Relaxed structures from a DFT study of these cases:
- solid Ru(C5Me5)(C11H11) (C11H11 has SMILES Cc1ccc(C)[c-]2cccc12); molecular crystal, 4 formula units per primitive cell
- gaseous Ru(C5Me5)(C11H11) (C11H11 has SMILES Cc1ccc(C)[c-]2cccc12); 4 formula units per primitive cell

They can include metastable forms, forms that only their symmetry keeps from distorting, and reference structures, such as a clean host or a free molecule. Many lattices were held, and may come from another functional.

The crystal (RuC21H26), relaxed in rev-vdW-DF2 with the lattice free:
{"group": "P2_1/c", "cell": {"a": 8.472, "b": 13.934, "c": 15.895, "beta": 115.9}, "sites": [["C", "4e", 0.0082, 0.171, 0.0156], ["C", "4e", 0.0306, 0.6803, 0.6516], ["C", "4e", 0.0483, 0.2146, 0.2591], ["C", "4e", 0.0643, 0.7134, 0.8028], ["C", "4e", 0.0652, 0.632, 0.5819], ["C", "4e", 0.0658, 0.2331, 0.3517], ["C", "4e", 0.1111, 0.6467, 0.7479], ["C", "4e", 0.1716, 0.552, 0.6097], ["C", "4e", 0.2162, 0.532, 0.1028], ["C", "4e", 0.2183, 0.5623, 0.7733], ["C", "4e", 0.2453, 0.517, 0.7035], ["C", "4e", 0.2682, 0.0196, 0.8115], ["C", "4e", 0.2961, 0.5268, 0.8723], ["C", "4e", 0.3151, 0.5898, 0.1896], ["C", "4e", 0.3364, 0.5672, 0.2829], ["C", "4e", 0.3956, 0.204, 0.6743], ["C", "4e", 0.4125, 0.6764, 0.1952], ["C", "4e", 0.4344, 0.7254, 0.1173], ["C", "4e", 0.4473, 0.6399, 0.346], ["C", "4e", 0.4899, 0.1395, 0.0503], ["C", "4e", 0.4936, 0.7079, 0.2918], ["H", "4e", 0.0178, 0.7489, 0.486], ["H", "4e", 0.0492, 0.6351, 0.4426], ["H", "4e", 0.103, 0.7083, 0.8775], ["H", "4e", 0.1083, 0.1551, 0.2391], ["H", "4e", 0.1156, 0.0131, 0.6096], ["H", "4e", 0.1425, 0.1906, 0.4139], ["H", "4e", 0.1492, 0.5786, 0.0414], ["H", "4e", 0.1519, 0.1623, 0.0524], ["H", "4e", 0.1575, 0.0522, 0.7519], ["H", "4e", 0.1926, 0.5055, 0.8934], ["H", "4e", 0.2011, 0.5142, 0.5579], ["H", "4e", 0.2221, 0.0023, 0.8647], ["H", "4e", 0.2688, 0.2119, 0.6777], ["H", "4e", 0.3046, 0.0161, 0.5879], ["H", "4e", 0.3284, 0.047, 0.2205], ["H", "4e", 0.3468, 0.6948, 0.0487], ["H", "4e", 0.3679, 0.1876, 0.6013], ["H", "4e", 0.3714, 0.075, 0.8414], ["H", "4e", 0.3739, 0.0926, 0.0154], ["H", "4e", 0.3745, 0.5834, 0.9217], ["H", "4e", 0.3817, 0.0357, 0.3816], ["H", "4e", 0.4051, 0.6972, 0.6152], ["H", "4e", 0.408, 0.6128, 0.4691], ["H", "4e", 0.4292, 0.2188, 0.3739], ["H", "4e", 0.4522, 0.2118, 0.0204], ["H", "4e", 0.4625, 0.141, 0.7173], ["Ru", "4e", 0.2112, 0.7065, 0.241]]}

A free molecule (21 C, 26 H and 1 Ru atoms), relaxed in rev-vdW-DF2:
48
pbc="F F F"
H 0.825 2.611 -3.349
H -1.575 2.883 -2.815
H 3.087 2.054 -2.75
H 3.228 0.908 -1.388
H 3.508 2.635 -1.116
H -3.439 2.793 -1.297
H -3.002 3.372 0.333
H -3.237 1.64 0.052
H 1.383 -2.233 3.236
H 0.263 -3.597 3.011
H -0.34 -2.038 3.62
H -2.937 -2.783 1.664
H -3.226 -1.079 1.243
H -2.368 -1.488 2.742
H 3.138 -1.8 -0.174
H 2.696 -3.421 0.41
H 2.922 -2.087 1.564
H -2.34 -1.995 -2.064
H -1.744 -0.317 -2.128
H -2.995 -0.771 -0.951
H 2.08 -1.346 -2.081
H 0.58 -0.58 -2.646
H 0.775 -2.347 -2.757
H 0.869 1.229 3.278
H 2.702 1.322 1.291
H -1.562 1.805 2.24
C 0.497 2.449 -2.318
C -0.888 2.606 -2.01
C 1.43 2.096 -1.368
C -1.389 2.416 -0.74
C 2.886 1.917 -1.678
C -2.842 2.566 -0.403
C 0.366 -2.5 2.914
C -2.495 -1.77 1.687
C 2.531 -2.34 0.568
C -2.076 -1.117 -1.447
C 0.988 -1.464 -2.129
C 0.663 1.457 2.234
C 1.635 1.503 1.181
C -0.628 1.759 1.685
C 0.958 1.9 -0.031
C -0.454 2.06 0.284
C 0.103 -2.059 1.509
C -1.192 -1.736 0.951
C 1.081 -1.993 0.445
C -1.013 -1.458 -0.452
C 0.393 -1.617 -0.765
Ru 0.153 -0.047 0.713

A free molecule (21 C, 26 H and 1 Ru atoms), relaxed in rev-vdW-DF2:
48
pbc="F F F"
H 3.248 2.881 -0.404
H 1.86 3.1 -2.438
H 3.555 2.296 1.911
H 2.421 1.064 2.532
H 2.146 2.774 2.895
H -1.606 3.367 -2.601
H -1.34 1.658 -2.977
H -0.225 2.893 -3.625
H 2.674 -1.163 1.356
H 2.367 -2.897 1.597
H 1.631 -1.703 2.69
H -1.039 -3.735 2.492
H -2.167 -2.365 2.607
H -0.517 -2.21 3.244
H 2.674 -0.54 -0.808
H 1.68 -0.382 -2.264
H 2.45 -1.944 -1.882
H -3.059 -3.416 -0.466
H -3.409 -1.753 -0.992
H -3.445 -2.163 0.735
H -0.382 -0.68 -3.12
H -2.054 -1.121 -2.706
H -0.891 -2.382 -3.175
H -2.791 1.007 2.014
H -0.282 1.247 2.998
H -2.75 1.637 -0.617
C 2.185 2.632 -0.34
C 1.383 2.759 -1.514
C 1.669 2.209 0.865
C 0.037 2.467 -1.525
C 2.495 2.081 2.11
C -0.821 2.605 -2.748
C 1.904 -1.894 1.642
C -1.117 -2.635 2.426
C 1.945 -1.065 -1.443
C -2.916 -2.35 -0.21
C -1.003 -1.435 -2.616
C -1.911 1.302 1.445
C -0.581 1.428 1.968
C -1.89 1.635 0.049
C 0.27 1.905 0.905
C -0.547 2.034 -0.291
C 0.712 -1.813 0.741
C -0.649 -2.142 1.093
C 0.736 -1.472 -0.661
C -1.463 -2.013 -0.1
C -0.602 -1.605 -1.185
Ru -0.591 -0.102 0.392
